Relaxed structures from a DFT study of interstitial N at the coincidence interface of tetragonal MoSi2(110) with two sheets of graphene

They can include metastable forms and reference structures, such as a clean host or a free molecule. Learned potentials proposed many of the starting structures, and made any amorphous part.

A slab (C52Mo24NSi48), relaxed in r2SCAN+rVV10 with the first 38 atoms held:
125
Lattice="9.0194 0 0 4.4882 7.8234 0 0 0 30.99" pbc="T T F"
C 7.858 0.377 9.85
C 2.656 0.578 9.848
C 1.267 0.98 9.848
C 7.508 1.781 9.849
C 9.935 2.381 9.847
C 8.547 2.784 9.845
C 5.771 3.59 9.845
C 8.198 4.189 9.836
C 6.811 4.592 9.836
C 10.623 4.79 9.837
C 9.237 5.19 9.842
C 11.661 5.792 9.847
C 5.082 1.182 9.855
C 3.694 1.58 9.854
C 6.119 2.185 9.851
C 3.344 2.985 9.873
C 1.954 3.387 9.86
C 4.384 3.991 9.859
C 4.03 5.392 9.86
C 6.461 5.994 9.852
C 5.07 6.396 9.876
C 8.884 6.595 9.87
C 7.495 6.999 9.852
C 11.312 7.197 9.853
C 9.923 7.601 9.871
C 4.717 7.801 9.863
Si 2.821 0.325 13.205
Si 7.336 0.313 13.216
Si 5.017 1.593 13.217
Si 9.534 1.587 13.218
Si 5.071 4.234 13.215
Si 9.578 4.234 13.225
Si 7.263 5.503 13.223
Si 11.767 5.507 13.202
Mo 2.789 2.919 13.265
Mo 7.305 2.905 13.273
Mo 5.035 6.819 13.263
Mo 9.533 6.828 13.267
N 2.541 1.279 5
C 2.736 0.502 6.189
C 2.346 2.054 6.191
C 4.144 0.149 6.473
C 6.533 0.773 6.523
C 5.147 1.165 6.482
C 8.955 1.391 6.482
C 7.569 1.783 6.523
C 9.957 2.408 6.473
C 4.788 2.586 6.487
C 3.427 3.018 6.477
C 7.213 3.184 6.543
C 5.825 3.581 6.541
C 12.765 6.799 6.541
C 11.377 7.195 6.544
C 6.144 7.362 6.476
C 4.783 7.793 6.487
C 9.632 3.793 6.55
C 8.244 4.196 6.56
C 3.063 4.396 6.553
C 10.687 4.791 6.552
C 5.474 4.982 6.563
C 4.096 5.398 6.563
C 7.903 5.588 6.551
C 6.507 5.983 6.552
C 10.346 6.184 6.561
C 8.958 6.587 6.551
Si 1.679 2.269 15.435
Si 6.189 2.268 15.436
Si 3.899 3.556 15.435
Si 8.409 3.554 15.438
Si 3.922 6.18 15.432
Si 8.431 6.182 15.437
Si 6.143 7.466 15.433
Si 10.652 7.466 15.435
Mo 3.92 0.958 15.471
Mo 8.432 0.954 15.472
Mo 6.165 4.867 15.473
Mo 10.676 4.868 15.472
Si 2.802 0.308 17.717
Si 7.312 0.308 17.717
Si 5.04 1.605 17.717
Si 9.55 1.604 17.718
Mo 2.788 2.913 17.714
Mo 7.299 2.912 17.714
Si 5.046 4.22 17.718
Si 9.556 4.22 17.718
Si 7.284 5.516 17.718
Si 11.795 5.516 17.717
Mo 5.033 6.823 17.713
Mo 9.542 6.824 17.713
Mo 3.921 0.956 19.97
Mo 8.431 0.956 19.97
Si 1.67 2.264 19.976
Si 6.18 2.264 19.976
Si 3.907 3.56 19.976
Si 8.417 3.56 19.977
Mo 6.165 4.868 19.971
Mo 10.675 4.868 19.97
Si 3.914 6.176 19.976
Si 8.424 6.176 19.976
Si 6.151 7.471 19.976
Si 10.661 7.472 19.976
Mo 2.788 2.912 22.215
Mo 7.298 2.912 22.215
Mo 5.033 6.824 22.215
Mo 9.542 6.824 22.215
Si 2.812 0.314 22.255
Si 7.322 0.314 22.255
Si 5.03 1.599 22.256
Si 9.54 1.599 22.256
Si 5.056 4.225 22.255
Si 9.566 4.225 22.255
Si 7.275 5.51 22.256
Si 11.784 5.51 22.256
Mo 3.921 0.956 24.41
Mo 8.431 0.956 24.41
Mo 6.165 4.868 24.41
Mo 10.675 4.868 24.41
Si 1.69 2.276 24.489
Si 6.2 2.276 24.489
Si 3.887 3.548 24.489
Si 8.397 3.548 24.489
Si 3.934 6.187 24.489
Si 8.444 6.187 24.489
Si 6.131 7.46 24.489
Si 10.641 7.46 24.489

A slab (C52Mo24Si48), relaxed in r2SCAN+rVV10 with the first 38 atoms held:
124
Lattice="9.0194 0 0 4.4882 7.8234 0 0 0 30.99" pbc="T T F"
C 7.858 0.377 9.85
C 2.656 0.578 9.848
C 1.267 0.98 9.848
C 7.508 1.781 9.849
C 9.935 2.381 9.847
C 8.547 2.784 9.845
C 5.771 3.59 9.845
C 8.198 4.189 9.836
C 6.811 4.592 9.836
C 10.623 4.79 9.837
C 9.237 5.19 9.842
C 11.661 5.792 9.847
C 5.082 1.182 9.855
C 3.694 1.58 9.854
C 6.119 2.185 9.851
C 3.344 2.985 9.873
C 1.954 3.387 9.86
C 4.384 3.991 9.859
C 4.03 5.392 9.86
C 6.461 5.994 9.852
C 5.07 6.396 9.876
C 8.884 6.595 9.87
C 7.495 6.999 9.852
C 11.312 7.197 9.853
C 9.923 7.601 9.871
C 4.717 7.801 9.863
Si 2.821 0.325 13.205
Si 7.336 0.313 13.216
Si 5.017 1.593 13.217
Si 9.534 1.587 13.218
Si 5.071 4.234 13.215
Si 9.578 4.234 13.225
Si 7.263 5.503 13.223
Si 11.767 5.507 13.202
Mo 2.789 2.919 13.265
Mo 7.305 2.905 13.273
Mo 5.035 6.819 13.263
Mo 9.533 6.828 13.267
C 4.011 0.155 6.487
C 2.622 0.556 6.487
C 6.437 0.756 6.486
C 5.049 1.158 6.487
C 8.864 1.358 6.486
C 7.476 1.76 6.486
C 2.271 1.96 6.487
C 9.902 2.362 6.486
C 4.698 2.562 6.487
C 3.309 2.963 6.487
C 7.125 3.164 6.486
C 5.736 3.565 6.486
C 9.551 3.765 6.485
C 8.163 4.167 6.485
C 2.958 4.367 6.487
C 10.589 4.769 6.486
C 5.385 4.969 6.486
C 3.997 5.371 6.487
C 7.812 5.571 6.486
C 6.423 5.973 6.486
C 10.238 6.173 6.487
C 8.85 6.574 6.487
C 12.665 6.775 6.487
C 11.277 7.176 6.487
C 6.072 7.376 6.487
C 4.684 7.778 6.487
Si 1.679 2.27 15.435
Si 6.189 2.268 15.436
Si 3.899 3.556 15.435
Si 8.409 3.555 15.438
Si 3.922 6.18 15.432
Si 8.431 6.183 15.437
Si 6.143 7.466 15.433
Si 10.652 7.466 15.434
Mo 3.92 0.958 15.471
Mo 8.432 0.954 15.472
Mo 6.165 4.868 15.473
Mo 10.676 4.869 15.472
Si 2.802 0.309 17.717
Si 7.312 0.308 17.717
Si 5.04 1.605 17.717
Si 9.55 1.604 17.717
Mo 2.788 2.913 17.714
Mo 7.299 2.912 17.714
Si 5.046 4.22 17.718
Si 9.557 4.22 17.718
Si 7.285 5.516 17.718
Si 11.795 5.517 17.717
Mo 5.033 6.824 17.713
Mo 9.542 6.824 17.713
Mo 3.921 0.957 19.97
Mo 8.431 0.957 19.97
Si 1.67 2.265 19.976
Si 6.18 2.265 19.976
Si 3.907 3.561 19.976
Si 8.417 3.56 19.976
Mo 6.166 4.868 19.971
Mo 10.675 4.869 19.97
Si 3.914 6.177 19.976
Si 8.424 6.177 19.976
Si 6.151 7.472 19.976
Si 10.661 7.472 19.976
Mo 2.788 2.913 22.215
Mo 7.298 2.913 22.215
Mo 5.033 6.824 22.215
Mo 9.542 6.825 22.215
Si 2.812 0.315 22.255
Si 7.322 0.315 22.255
Si 5.031 1.599 22.255
Si 9.54 1.599 22.255
Si 5.056 4.226 22.255
Si 9.566 4.226 22.255
Si 7.275 5.511 22.256
Si 11.784 5.511 22.255
Mo 3.921 0.957 24.41
Mo 8.431 0.957 24.41
Mo 6.165 4.869 24.41
Mo 10.675 4.869 24.41
Si 1.69 2.277 24.489
Si 6.2 2.277 24.489
Si 3.887 3.549 24.489
Si 8.397 3.549 24.489
Si 3.934 6.188 24.489
Si 8.444 6.188 24.489
Si 6.131 7.461 24.489
Si 10.641 7.461 24.489

A slab (C52Mo24NSi48, net moment 0.9 μB), relaxed in r2SCAN+rVV10 with the first 38 atoms held:
125
Lattice="9.0194 0 0 4.4882 7.8234 0 0 0 30.99" pbc="T T F"
C 7.858 0.377 9.85
C 2.656 0.578 9.848
C 1.267 0.98 9.848
C 7.508 1.781 9.849
C 9.935 2.381 9.847
C 8.547 2.784 9.845
C 5.771 3.59 9.845
C 8.198 4.189 9.836
C 6.811 4.592 9.836
C 10.623 4.79 9.837
C 9.237 5.19 9.842
C 11.661 5.792 9.847
C 5.082 1.182 9.855
C 3.694 1.58 9.854
C 6.119 2.185 9.851
C 3.344 2.985 9.873
C 1.954 3.387 9.86
C 4.384 3.991 9.859
C 4.03 5.392 9.86
C 6.461 5.994 9.852
C 5.07 6.396 9.876
C 8.884 6.595 9.87
C 7.495 6.999 9.852
C 11.312 7.197 9.853
C 9.923 7.601 9.871
C 4.717 7.801 9.863
Si 2.821 0.325 13.205
Si 7.336 0.313 13.216
Si 5.017 1.593 13.217
Si 9.534 1.587 13.218
Si 5.071 4.234 13.215
Si 9.578 4.234 13.225
Si 7.263 5.503 13.223
Si 11.767 5.507 13.202
Mo 2.789 2.919 13.265
Mo 7.305 2.905 13.273
Mo 5.035 6.819 13.263
Mo 9.533 6.828 13.267
N 2.485 1.268 4.982
C 2.677 0.504 6.204
C 2.292 2.031 6.207
C 4.093 0.138 6.455
C 6.479 0.762 6.507
C 5.09 1.153 6.466
C 8.898 1.381 6.465
C 7.51 1.772 6.507
C 9.895 2.397 6.453
C 4.731 2.577 6.471
C 3.374 3.01 6.459
C 7.157 3.174 6.525
C 5.77 3.573 6.524
C 9.576 3.782 6.523
C 8.187 4.185 6.537
C 3.005 4.384 6.529
C 10.629 4.78 6.525
C 5.418 4.971 6.545
C 4.04 5.387 6.546
C 7.847 5.577 6.525
C 6.452 5.974 6.528
C 10.29 6.173 6.538
C 8.9 6.576 6.525
C 12.707 6.785 6.525
C 11.32 7.184 6.526
C 6.083 7.348 6.458
C 4.727 7.781 6.47
Si 1.679 2.269 15.435
Si 6.189 2.268 15.436
Si 3.899 3.556 15.435
Si 8.409 3.554 15.438
Si 3.922 6.18 15.432
Si 8.431 6.182 15.437
Si 6.143 7.466 15.433
Si 10.652 7.466 15.434
Mo 3.92 0.958 15.471
Mo 8.432 0.954 15.472
Mo 6.165 4.867 15.473
Mo 10.676 4.868 15.472
Si 2.802 0.308 17.717
Si 7.312 0.307 17.717
Si 5.04 1.604 17.717
Si 9.55 1.604 17.717
Mo 2.789 2.912 17.714
Mo 7.299 2.912 17.714
Si 5.046 4.219 17.718
Si 9.557 4.22 17.718
Si 7.285 5.516 17.718
Si 11.795 5.516 17.717
Mo 5.033 6.823 17.713
Mo 9.542 6.824 17.713
Mo 3.921 0.956 19.97
Mo 8.431 0.956 19.97
Si 1.67 2.264 19.976
Si 6.18 2.264 19.976
Si 3.907 3.56 19.976
Si 8.417 3.56 19.976
Mo 6.166 4.867 19.971
Mo 10.675 4.868 19.97
Si 3.914 6.176 19.976
Si 8.424 6.176 19.976
Si 6.151 7.471 19.976
Si 10.661 7.471 19.976
Mo 2.789 2.912 22.215
Mo 7.298 2.912 22.215
Mo 5.033 6.824 22.215
Mo 9.543 6.824 22.215
Si 2.812 0.314 22.255
Si 7.322 0.314 22.255
Si 5.031 1.599 22.255
Si 9.54 1.599 22.255
Si 5.056 4.225 22.256
Si 9.566 4.225 22.256
Si 7.275 5.51 22.256
Si 11.785 5.51 22.255
Mo 3.921 0.956 24.41
Mo 8.431 0.956 24.41
Mo 6.166 4.868 24.41
Mo 10.675 4.868 24.41
Si 1.69 2.276 24.489
Si 6.2 2.276 24.489
Si 3.887 3.548 24.489
Si 8.397 3.548 24.489
Si 3.934 6.187 24.489
Si 8.444 6.187 24.489
Si 6.131 7.46 24.489
Si 10.641 7.46 24.489
